Relaxed structures from a DFT study of these cases:
- an inhibitor layer of butylsilane (bound by SiH3(nBu) → SiC4H11* + ½ H2) on bare Cu(111)
- a full inhibitor layer of butylsilane (bound by SiH3(nBu) → SiC4H11* + ½ H2) on bare Cu(111)

They can include metastable forms and reference structures, such as a clean host or a free molecule. Learned potentials proposed many of the starting structures, and made any amorphous part.

A slab (C40Cu108H110Si10), relaxed in r2SCAN+rVV10 with the first 54 atoms held:
268
Lattice="13.0813 0 0 -6.5407 11.3288 0 0 0 27.5" pbc="T T F"
Cu 2.907 0 6
Cu 7.267 0 6
Cu 11.628 0 6
Cu 0.727 1.259 6
Cu 5.087 1.259 6
Cu 9.448 1.259 6
Cu -1.454 2.518 6
Cu 2.907 2.518 6
Cu 7.267 2.518 6
Cu 0.727 3.776 6
Cu 5.087 3.776 6
Cu 9.448 3.776 6
Cu -1.454 5.035 6
Cu 2.907 5.035 6
Cu 7.267 5.035 6
Cu -3.634 6.294 6
Cu 0.727 6.294 6
Cu 5.087 6.294 6
Cu -1.454 7.553 6
Cu 2.907 7.553 6
Cu 7.267 7.553 6
Cu -3.634 8.811 6
Cu 0.727 8.811 6
Cu 5.087 8.811 6
Cu -5.814 10.07 6
Cu -1.453 10.07 6
Cu 2.907 10.07 6
Cu 1.454 0 8.055
Cu 5.814 0 8.055
Cu 10.174 0 8.055
Cu -0.727 1.259 8.055
Cu 3.634 1.259 8.055
Cu 7.994 1.259 8.055
Cu 1.454 2.518 8.055
Cu 5.814 2.518 8.055
Cu 10.174 2.518 8.055
Cu -0.727 3.776 8.055
Cu 3.634 3.776 8.055
Cu 7.994 3.776 8.055
Cu -2.907 5.035 8.055
Cu 1.454 5.035 8.055
Cu 5.814 5.035 8.055
Cu -0.727 6.294 8.055
Cu 3.634 6.294 8.055
Cu 7.994 6.294 8.055
Cu -2.907 7.553 8.055
Cu 1.454 7.553 8.055
Cu 5.814 7.553 8.055
Cu -5.087 8.811 8.055
Cu -0.727 8.811 8.055
Cu 3.634 8.811 8.055
Cu -2.907 10.07 8.055
Cu 1.454 10.07 8.055
Cu 5.814 10.07 8.055
Cu 8.714 0 10.128
Cu 13.075 0.001 10.084
Cu 2.171 1.243 10.113
Cu 10.897 1.238 10.065
Cu 6.55 1.253 10.108
Cu -0.022 2.498 10.14
Cu 4.322 2.511 10.12
Cu 2.143 3.771 10.087
Cu 6.52 3.75 10.143
Cu 10.86 3.759 10.101
Cu 0.002 5.023 10.088
Cu 4.375 5.029 10.095
Cu 8.722 5.012 10.077
Cu -2.198 6.306 10.091
Cu 2.155 6.292 10.102
Cu 6.518 6.26 10.102
Cu -0.015 7.545 10.117
Cu 8.714 7.56 10.099
Cu -2.172 8.803 10.13
Cu 2.186 8.8 10.088
Cu 6.523 8.793 10.069
Cu 4.353 10.028 10.15
Cu -4.33 10.06 10.066
Cu -0.021 10.07 10.109
Cu -2.176 11.32 10.094
Cu 8.707 2.513 10.158
Cu 4.367 7.56 10.153
Cu -5.745 10.052 11.987
Cu 2.942 0.032 12.137
Cu 5.08 1.241 12.114
Cu 11.573 2.499 12.149
Cu -1.531 5.036 12.054
Cu 2.874 4.972 12.093
Cu 7.284 5.026 12.145
Cu 9.405 6.288 12.099
Cu 7.254 7.52 12.075
Cu 0.732 8.811 12.113
Cu 5.084 11.31 12.128
Cu 9.495 1.247 12.172
Cu 0.7 1.257 12.212
Cu 2.807 2.539 12.187
Cu 7.285 2.511 12.217
Cu 5.092 3.742 12.196
Cu 0.635 3.761 12.191
Cu 0.709 6.298 12.173
Cu 5.088 6.315 12.247
Cu -1.453 7.529 12.199
Cu 2.904 7.563 12.18
Cu -3.657 8.8 12.172
Cu -1.471 10.068 12.244
Cu 2.914 10.074 12.168
Cu 0.73 11.276 12.167
Cu 9.433 3.773 12.261
Cu 5.172 8.873 12.433
H 3.505 6.185 12.935
H -5.232 9.96 13.514
H 0.43 0.679 13.918
H 0.736 6.208 13.927
H -3.733 8.415 13.92
Si 6.349 1.187 14.023
H 7.409 2.327 13.98
Si -0.408 5.134 14.002
H 5.477 5.999 13.993
H 7.341 0.025 14.086
Si 3.569 3.798 14.082
H 5.111 3.805 14.069
H 0.476 3.898 14.136
Si 1.982 8.928 14.066
Si -2.28 8.952 14.124
Si 6.368 10.465 14.053
Si 10.627 1.42 14.239
Si 2.06 1.589 14.199
H 9.615 3.968 14.196
Si 8.507 5.037 14.164
Si 5.784 7.5 14.243
H -1.58 7.596 14.181
H 3.012 10.046 14.227
H 2.853 7.718 14.259
H 2.863 0.366 14.521
H -1.414 2.462 14.564
H 9.279 6.241 14.609
H 7.236 7.388 14.61
H 11.454 0.186 14.732
H 3.509 2.467 14.897
H 3.145 5.961 15.089
H 1.826 4.899 15.316
C 2.911 4.953 15.43
H 8.653 0.785 15.596
H 7.238 3.499 15.603
H 6.475 5.064 15.61
H -2.101 5.962 15.57
C 0.962 8.975 15.647
H 0.263 9.806 15.554
H 4.631 0.79 15.717
C 5.565 1.352 15.741
C 7.447 4.569 15.676
C -1.118 5.511 15.727
H 0.356 8.063 15.669
C 9.485 1.474 15.76
H 5.273 2.404 15.815
H 9.061 2.478 15.836
H 7.297 9.046 15.825
C 7.054 10.111 15.83
H -5.057 10.608 15.765
H 0.281 1.722 15.917
C 1.313 2.081 15.882
H 1.245 3.165 15.932
H 3.958 7.295 15.875
C 4.914 7.811 15.906
C -2.387 9.549 15.938
H 4.653 8.869 15.973
H -3.129 10.351 15.952
H -0.471 6.319 16.088
H -1.445 10.019 16.215
H -2.032 3.764 16.605
C -1.225 4.467 16.832
H -3.765 8.126 16.811
H 10.54 0.046 16.942
H -0.321 3.859 16.905
C 3.253 4.787 16.914
H -2.089 7.637 16.911
H 2.596 8.396 16.947
C 1.769 9.106 16.939
C 6.347 1.006 17
C 10.242 1.092 17.028
H 3.137 1.952 17.02
H 9.125 4.433 17.028
C 8.121 4.872 17.014
C -2.75 8.502 16.995
H 2.235 10.098 16.983
H 0.186 11.311 16.967
H 2.214 0.498 17.055
C 2.113 1.583 17.08
H 7.226 1.644 17.059
H 11.177 1.661 17.098
H 4.241 5.203 17.124
H 8.27 5.953 17.122
H 5.829 6.269 17.081
C 5.669 7.345 17.145
H 12.77 0.247 17.18
H 3.314 3.736 17.193
H 6.672 7.771 17.182
H 5.405 10.052 17.235
C 6.393 10.5 17.15
H 1.22 5.052 17.509
H 2.134 6.525 17.499
C 2.193 5.47 17.781
H 7.229 3.255 18.098
H -2.469 5.628 18.138
H 0.394 7.922 18.083
H 4.602 0.55 18.153
C 5.476 1.202 18.239
H 5.089 2.228 18.222
C 7.34 4.334 18.211
H 6.321 4.73 18.192
C -1.486 5.15 18.174
C 0.901 8.891 18.171
H 0.107 9.64 18.155
H 8.551 0.675 18.281
C 9.468 1.264 18.328
H -0.764 5.967 18.299
H 3.914 7.216 18.34
H 7.472 9.023 18.28
H -4.88 10.588 18.273
C 1.492 2.021 18.402
H 9.156 2.308 18.432
H 1.333 3.099 18.358
C 4.905 7.659 18.426
C -2.651 9.064 18.415
C 7.242 10.086 18.352
H 0.491 1.589 18.489
H 4.727 8.735 18.489
H -3.185 10.014 18.461
H -1.611 9.31 18.628
H 10.996 3.378 19.258
C 2.387 5.342 19.286
H -4.182 7.789 19.279
C -1.405 4.222 19.373
C 10.261 0.825 19.547
H -0.397 3.819 19.494
C -3.168 8.131 19.5
C 1.638 8.974 19.499
H 3.958 11.091 19.485
C 6.163 0.951 19.575
H 11.208 1.361 19.63
C 2.318 1.684 19.636
H 3.274 2.211 19.623
H 8.971 4.161 19.631
H 2.395 4.299 19.603
C 7.992 4.636 19.553
H 3.328 5.781 19.618
H -2.54 7.244 19.596
H 2.427 8.224 19.568
H 2.101 9.954 19.63
H 0.029 11.268 19.635
H 2.537 0.616 19.701
H 6.987 1.647 19.743
H 8.139 5.708 19.691
H 5.627 6.08 19.73
C 5.567 7.169 19.704
C 6.676 10.376 19.736
H 1.579 5.843 19.825
H 6.584 7.555 19.805
H -0.021 0.112 19.897
H 5.725 9.874 19.91
H -1.672 4.738 20.298
H 0.956 8.816 20.337
H 5.455 1.069 20.399
H 7.381 4.275 20.384
H 9.701 0.989 20.472
H -3.188 8.629 20.472
H -5.709 10.028 20.503
H 1.794 1.968 20.551
H 5.007 7.49 20.587

A slab (C40Cu108H110Si10), relaxed in r2SCAN+rVV10 with the first 54 atoms held:
268
Lattice="13.0813 0 0 -6.5407 11.3288 0 0 0 27.5" pbc="T T F"
Cu 2.907 0 6
Cu 7.267 0 6
Cu 11.628 0 6
Cu 0.727 1.259 6
Cu 5.087 1.259 6
Cu 9.448 1.259 6
Cu -1.454 2.518 6
Cu 2.907 2.518 6
Cu 7.267 2.518 6
Cu 0.727 3.776 6
Cu 5.087 3.776 6
Cu 9.448 3.776 6
Cu -1.454 5.035 6
Cu 2.907 5.035 6
Cu 7.267 5.035 6
Cu -3.634 6.294 6
Cu 0.727 6.294 6
Cu 5.087 6.294 6
Cu -1.454 7.553 6
Cu 2.907 7.553 6
Cu 7.267 7.553 6
Cu -3.634 8.811 6
Cu 0.727 8.811 6
Cu 5.087 8.811 6
Cu -5.814 10.07 6
Cu -1.453 10.07 6
Cu 2.907 10.07 6
Cu 1.454 0 8.055
Cu 5.814 0 8.055
Cu 10.174 0 8.055
Cu -0.727 1.259 8.055
Cu 3.634 1.259 8.055
Cu 7.994 1.259 8.055
Cu 1.454 2.518 8.055
Cu 5.814 2.518 8.055
Cu 10.174 2.518 8.055
Cu -0.727 3.776 8.055
Cu 3.634 3.776 8.055
Cu 7.994 3.776 8.055
Cu -2.907 5.035 8.055
Cu 1.454 5.035 8.055
Cu 5.814 5.035 8.055
Cu -0.727 6.294 8.055
Cu 3.634 6.294 8.055
Cu 7.994 6.294 8.055
Cu -2.907 7.553 8.055
Cu 1.454 7.553 8.055
Cu 5.814 7.553 8.055
Cu -5.087 8.811 8.055
Cu -0.727 8.811 8.055
Cu 3.634 8.811 8.055
Cu -2.907 10.07 8.055
Cu 1.454 10.07 8.055
Cu 5.814 10.07 8.055
Cu 4.365 0.007 10.141
Cu 6.524 1.241 10.083
Cu 2.198 1.257 10.093
Cu 10.93 1.259 10.085
Cu -0.011 2.528 10.112
Cu 8.753 2.506 10.06
Cu -2.176 3.781 10.105
Cu 6.544 3.76 10.09
Cu 0.01 5.029 10.122
Cu 4.35 5.014 10.092
Cu 8.704 5.025 10.094
Cu -2.215 6.285 10.105
Cu 2.165 6.272 10.142
Cu -0.011 7.535 10.13
Cu 4.326 7.526 10.083
Cu 8.674 7.537 10.09
Cu -2.176 8.804 10.086
Cu 2.188 8.806 10.101
Cu 6.538 8.796 10.081
Cu -0.027 10.041 10.116
Cu -4.395 10.06 10.088
Cu 4.331 10.077 10.09
Cu 2.177 11.325 10.109
Cu 6.525 11.321 10.109
Cu 4.349 2.497 10.176
Cu 2.168 3.772 10.17
Cu 6.515 6.255 10.153
Cu 7.397 2.446 12.012
Cu 5 8.798 12.032
Cu 0.708 1.259 12.09
Cu 9.513 1.257 12.137
Cu 5.116 3.792 12.14
Cu 9.458 3.813 12.123
Cu -1.473 5.053 12.141
Cu -3.685 8.753 12.087
Cu -3.671 11.301 12.14
Cu 0.738 11.299 12.09
Cu -1.464 2.543 12.175
Cu 2.897 2.515 12.235
Cu 0.718 3.749 12.234
Cu 2.944 5.026 12.242
Cu 7.288 5.013 12.242
Cu 0.739 6.305 12.198
Cu 5.025 6.284 12.174
Cu 9.364 6.311 12.171
Cu -1.456 7.538 12.162
Cu 2.889 7.539 12.173
Cu 7.173 7.514 12.183
Cu 0.747 8.798 12.163
Cu -1.479 10.081 12.238
Cu 2.881 10.104 12.212
Cu 7.222 10.06 12.166
Cu 5.077 11.305 12.17
Cu 5.102 1.294 12.346
H -3.09 9.953 12.994
H 6.225 4.282 13.534
H 7.664 2.382 13.61
H 0.89 6.23 13.904
H -0.982 9.743 13.9
H 7.287 9.878 13.92
H 3.078 2.281 13.996
Si 6.117 2.689 13.992
Si 6.112 8.849 13.978
Si 10.796 1.25 14.103
Si 1.807 1.386 14.092
Si -0.26 5.169 14.087
Si -3.08 7.6 14.051
H 6.944 7.564 14.084
Si 2.081 8.824 14.126
H 2.999 10.055 14.141
H -1.415 2.498 14.224
H 0.65 3.94 14.161
Si 8.958 5.178 14.183
H -1.569 7.643 14.199
Si -0.929 11.287 14.194
H 11.856 0.18 14.286
H 2.478 0.089 14.418
Si 3.843 5.1 14.434
H 3.114 7.752 14.371
H 7.089 0.057 14.453
H 9.859 4.056 14.624
H 5.001 6.014 14.741
H 4.43 3.763 14.856
H -3.015 6.191 14.894
H -3.815 9.603 15.22
H 8.172 8.32 15.482
C -3.843 8.548 15.502
H 6.908 5.061 15.644
H 0.095 8.538 15.573
H 4.404 9.59 15.601
H 8.99 0.516 15.659
C 9.804 1.247 15.716
H 0.043 2.21 15.657
H 1.775 4.77 15.743
C 7.904 5.491 15.736
C 1.085 8.976 15.74
C 5.422 9.205 15.714
C 1.097 1.948 15.767
H 9.332 2.231 15.759
C 6.659 2.569 15.82
H 7.604 3.105 15.81
H 7.731 6.565 15.773
H 0.914 10.049 15.808
H -2.727 10.806 15.779
C 4.701 0.099 15.86
H 4.317 1.12 15.932
H 6.954 1.526 15.934
C 2.672 5.363 15.917
C -0.665 5.658 15.906
H -1.491 6.368 15.896
H 2.346 6.402 15.904
H 1.624 2.881 15.984
H 6.026 10.058 16.042
H 0.209 6.251 16.186
H 4.669 7.395 16.619
H 0.632 0.129 16.84
H -1.773 4.008 16.795
H 6.387 7.575 16.782
C 5.451 8.137 16.803
H 2.315 0.604 16.936
C 1.295 0.995 16.942
H 11.556 1.611 16.939
H 2.669 8.04 16.938
C -3.323 8.327 16.919
C 10.631 1.029 16.985
H 4.846 2.584 16.999
C 5.844 3.023 17.016
H 5.683 4.099 16.958
C -0.905 4.64 17.014
C 8.611 5.051 17.018
H 9.643 5.405 17.002
H -2.313 8.729 17.033
H 4.401 11.312 17.047
H -0.053 3.962 17.09
H 8.701 3.963 17.053
H -3.235 7.259 17.123
C 1.675 8.476 17.072
H -0.874 9.97 17.102
C -1.087 11.039 17.126
H 6.433 0.192 17.153
H 3.429 3.911 17.313
C 3.244 4.988 17.292
H 1.042 7.664 17.437
H 4.218 5.463 17.455
H 7.817 8.538 17.777
H -4.365 10.01 17.756
C -4.266 8.941 17.95
H 2.581 10.225 17.925
H 8.853 1.008 18.192
C 9.867 1.413 18.25
H 1.329 4.913 18.213
H 6.86 5.285 18.232
H 7.913 6.657 18.219
C 5.263 8.774 18.179
H 4.287 9.259 18.202
C 1.769 9.535 18.167
H 0.866 10.135 18.177
C 1.037 1.685 18.278
H 0.029 2.107 18.268
H 9.749 2.502 18.269
C 6.527 2.679 18.338
H 7.53 3.096 18.334
C 7.913 5.57 18.269
H -2.036 5.93 18.32
H 5.993 9.583 18.296
C 4.689 0.026 18.405
H 4.43 1.087 18.425
H 6.674 1.603 18.398
H 1.716 2.542 18.359
C 2.306 5.334 18.445
C -1.102 5.362 18.352
H -2.801 10.827 18.368
H -0.318 6.118 18.465
H 2.171 6.414 18.489
H 4.714 6.955 19.224
C 5.383 7.809 19.35
H 6.398 7.421 19.446
C -3.866 8.695 19.397
H -6.008 11.252 19.442
C 1.194 0.792 19.5
C 10.53 0.944 19.537
H -1.868 3.676 19.485
H 2.216 0.423 19.6
H 11.537 1.351 19.64
H 4.792 2.71 19.646
C 5.785 3.155 19.576
H 5.654 4.238 19.574
C -1.096 4.443 19.565
C 8.523 5.139 19.597
H -3.859 7.63 19.629
H 2.849 8.319 19.626
C 1.959 8.946 19.558
H -2.868 9.076 19.609
H 4.075 11.183 19.559
H -0.134 3.935 19.668
H 8.573 4.053 19.699
H 9.538 5.517 19.712
H -0.88 9.905 19.7
C -1.125 10.97 19.688
H 6.353 0.187 19.813
C 2.734 4.84 19.819
H 1.102 8.321 19.829
H 2.812 3.751 19.852
H 3.703 5.245 20.118
H -4.561 9.179 20.087
H 5.126 8.298 20.293
H 2.046 9.731 20.313
H 0.947 1.333 20.417
H 9.957 1.251 20.415
H 7.933 5.519 20.435
H 6.329 2.89 20.486
H -1.277 4.999 20.487
H 2.006 5.142 20.576
H -1.745 11.177 20.564

A slab (C40Cu108H110Si10), relaxed in r2SCAN+rVV10 with the first 54 atoms held:
268
Lattice="13.0813 0 0 -6.5407 11.3288 0 0 0 27.5" pbc="T T F"
Cu 2.907 0 6
Cu 7.267 0 6
Cu 11.628 0 6
Cu 0.727 1.259 6
Cu 5.087 1.259 6
Cu 9.448 1.259 6
Cu -1.454 2.518 6
Cu 2.907 2.518 6
Cu 7.267 2.518 6
Cu 0.727 3.776 6
Cu 5.087 3.776 6
Cu 9.448 3.776 6
Cu -1.454 5.035 6
Cu 2.907 5.035 6
Cu 7.267 5.035 6
Cu -3.634 6.294 6
Cu 0.727 6.294 6
Cu 5.087 6.294 6
Cu -1.454 7.553 6
Cu 2.907 7.553 6
Cu 7.267 7.553 6
Cu -3.634 8.811 6
Cu 0.727 8.811 6
Cu 5.087 8.811 6
Cu -5.814 10.07 6
Cu -1.453 10.07 6
Cu 2.907 10.07 6
Cu 1.454 0 8.055
Cu 5.814 0 8.055
Cu 10.174 0 8.055
Cu -0.727 1.259 8.055
Cu 3.634 1.259 8.055
Cu 7.994 1.259 8.055
Cu 1.454 2.518 8.055
Cu 5.814 2.518 8.055
Cu 10.174 2.518 8.055
Cu -0.727 3.776 8.055
Cu 3.634 3.776 8.055
Cu 7.994 3.776 8.055
Cu -2.907 5.035 8.055
Cu 1.454 5.035 8.055
Cu 5.814 5.035 8.055
Cu -0.727 6.294 8.055
Cu 3.634 6.294 8.055
Cu 7.994 6.294 8.055
Cu -2.907 7.553 8.055
Cu 1.454 7.553 8.055
Cu 5.814 7.553 8.055
Cu -5.087 8.811 8.055
Cu -0.727 8.811 8.055
Cu 3.634 8.811 8.055
Cu -2.907 10.07 8.055
Cu 1.454 10.07 8.055
Cu 5.814 10.07 8.055
Cu 2.184 1.245 10.081
Cu 6.564 1.255 10.094
Cu 10.915 1.26 10.09
Cu -0.022 2.512 10.125
Cu 4.339 2.513 10.105
Cu 8.693 2.507 10.123
Cu -2.178 3.782 10.105
Cu 2.138 3.762 10.077
Cu -0.029 5.029 10.15
Cu 4.368 5.02 10.104
Cu 8.712 5.036 10.093
Cu -2.164 6.266 10.133
Cu 2.151 6.287 10.074
Cu 6.517 6.273 10.112
Cu 0.007 7.539 10.087
Cu 4.348 7.538 10.118
Cu 8.718 7.55 10.097
Cu -2.179 8.807 10.088
Cu 2.194 8.808 10.092
Cu 6.54 8.817 10.06
Cu -4.381 10.076 10.123
Cu -0.013 10.054 10.109
Cu 4.357 10.055 10.133
Cu -2.202 11.299 10.108
Cu 2.193 11.312 10.112
Cu 6.526 11.324 10.125
Cu 6.516 3.742 10.165
Cu 2.827 5.017 12.046
Cu 5.079 1.242 12.052
Cu 9.476 1.248 12.121
Cu 0.721 1.283 12.139
Cu 2.854 2.531 12.12
Cu 9.441 3.771 12.108
Cu 7.25 5.02 12.144
Cu -3.604 6.327 12.104
Cu 2.889 7.484 12.143
Cu 7.239 7.543 12.089
Cu -1.407 7.595 12.095
Cu -3.638 8.85 12.091
Cu 0.762 8.772 12.129
Cu 5.132 8.784 12.147
Cu 0.789 11.301 12.112
Cu 2.907 0.021 12.196
Cu 11.597 2.54 12.211
Cu 5.042 3.722 12.23
Cu 0.664 3.789 12.201
Cu 0.692 6.283 12.19
Cu 5.062 6.29 12.184
Cu 2.942 10.037 12.204
Cu -1.387 10.093 12.234
Cu 7.239 10.074 12.18
Cu 5.092 11.321 12.182
Cu 7.258 2.54 12.393
Cu -1.437 5.089 12.651
H 10.774 3.743 13.098
H 7.55 5.594 13.735
H -3.895 6.865 13.665
H -3.8 8.913 13.759
H 5.125 6.133 13.921
H 2.948 0.05 14.028
Si 6.202 0.929 13.979
H 4.795 3.792 14.04
Si 3.951 5.09 13.994
H 3.085 9.897 14.03
Si 1.955 1.231 14.114
Si 10.753 1.163 14.104
H 7.308 2.131 14.134
Si 2.049 8.741 14.053
Si 6.467 8.721 14.139
Si -2.304 9.2 14.099
H 0.705 11.156 14.104
H 5.061 11.213 14.106
Si 7.558 4.093 14.247
Si -2.59 6.291 14.303
H 3.002 7.591 14.268
H -5.703 9.928 14.295
Si 0.201 4.783 14.399
H 11.81 2.157 14.489
H 2.936 2.316 14.468
H 1.388 3.873 14.534
H 7.416 7.605 14.489
H 8.972 3.871 14.643
H -1.79 7.656 14.578
H 0.79 6.145 14.659
H 8.696 0.674 15.428
H 0.092 0.353 15.489
H 0.077 8.93 15.529
C 9.649 1.159 15.641
H 4.764 2.026 15.615
H 4.468 8.23 15.551
C 0.942 1.003 15.705
C 5.39 1.131 15.666
H -1.789 4.01 15.671
H 5.962 5.216 15.668
H 2.405 5.93 15.693
C 5.382 8.813 15.689
C 1.151 9.019 15.702
H 4.676 0.32 15.764
H 0.524 2 15.839
H 9.416 2.22 15.795
C 3.369 5.427 15.777
H 8.642 6.413 15.836
H 5.06 9.853 15.782
H 5.813 3.504 15.901
C 6.54 4.306 15.852
C -2.807 9.567 15.909
H 1.326 10.078 15.913
H -3.258 10.554 15.857
C -0.837 4.451 15.969
C -3.426 6.042 16.03
H 9.57 4.963 16.138
H -3.661 8.896 16.052
H 4.068 6.183 16.155
H -1.055 5.477 16.267
H 2.532 3.565 16.497
H 7.022 1.99 16.79
C 3.256 4.32 16.817
H 2.611 7.858 16.829
H 6.933 0.262 16.91
C 10.287 0.583 16.909
H 11.377 0.667 16.863
C 6.315 1.166 16.879
H 4.203 3.796 16.921
C 1.573 8.189 16.921
H -4.783 10.785 16.948
C 1.629 0.538 16.998
H 0.974 7.271 16.964
H 6.193 7.276 16.975
C 6.1 8.37 16.967
H 7.129 8.754 16.992
H -1.086 10.247 17.011
H 3.534 10.84 16.962
H 2.634 0.973 17.087
H -1.325 8.54 17.118
C -1.861 9.491 17.101
H -0.713 2.686 17.173
H 0.752 3.637 17.233
C -0.335 3.709 17.213
C 7.235 4.474 17.2
H 7.808 5.382 17.158
C -2.932 6.643 17.346
H -3.097 7.701 17.301
H 7.952 3.667 17.395
H -1.86 6.506 17.481
H -0.201 0.538 18.108
H 8.695 1.318 18.134
H 4.868 2.136 18.135
H 1.832 5.294 18.101
H 4.298 8.618 18.112
C 5.539 1.277 18.185
C 9.784 1.272 18.176
H 10.128 2.315 18.164
C 2.852 4.906 18.171
H 5.59 5.437 18.174
C 5.364 8.848 18.216
C 1.428 8.968 18.225
H 2.118 9.817 18.194
H 4.874 0.425 18.268
C 0.833 0.856 18.262
H 0.43 9.402 18.276
H 5.428 9.939 18.251
H 0.796 1.931 18.398
H 5.615 3.714 18.354
H -1.908 4.506 18.395
C 6.254 4.588 18.365
H 3.479 5.782 18.375
C -2.611 9.688 18.422
H -3.086 10.666 18.405
C -0.835 4.354 18.501
H -3.45 8.988 18.485
H 9.329 5.049 18.55
H -0.395 5.356 18.588
C 9.421 6.136 18.591
H 8.4 6.521 18.564
H 2.444 2.994 19.121
C 2.96 3.932 19.336
C 6.418 1.349 19.423
H 7.089 2.206 19.387
C 1.352 0.23 19.548
H 7.045 0.457 19.512
C 10.204 0.602 19.478
H 0.992 7.293 19.532
H 2.697 7.734 19.491
C 1.682 8.14 19.476
C 5.883 8.259 19.518
H -5.162 10.469 19.49
H 3.27 10.914 19.546
H 11.29 0.532 19.569
H 4 3.685 19.556
H 5.631 7.2 19.598
H 6.972 8.344 19.589
H -1.253 8.592 19.715
C -1.751 9.56 19.67
H -0.979 10.326 19.706
H 2.361 0.577 19.788
H -1.066 2.599 19.754
C -0.596 3.582 19.792
C 6.852 4.721 19.767
H 7.709 4.059 19.909
H -1.968 6.355 19.95
C -3.046 6.521 19.931
H 0.463 3.436 20.001
H 7.189 5.731 19.989
H 2.528 4.353 20.246
H -3.226 7.565 20.177
H 9.836 1.158 20.343
H 5.821 1.429 20.335
H 0.708 0.502 20.389
H 1.548 8.737 20.38
H 5.455 8.767 20.386
H 6.106 4.456 20.521
H -1.028 4.12 20.64
H -2.357 9.665 20.573
H 9.596 5.92 20.731
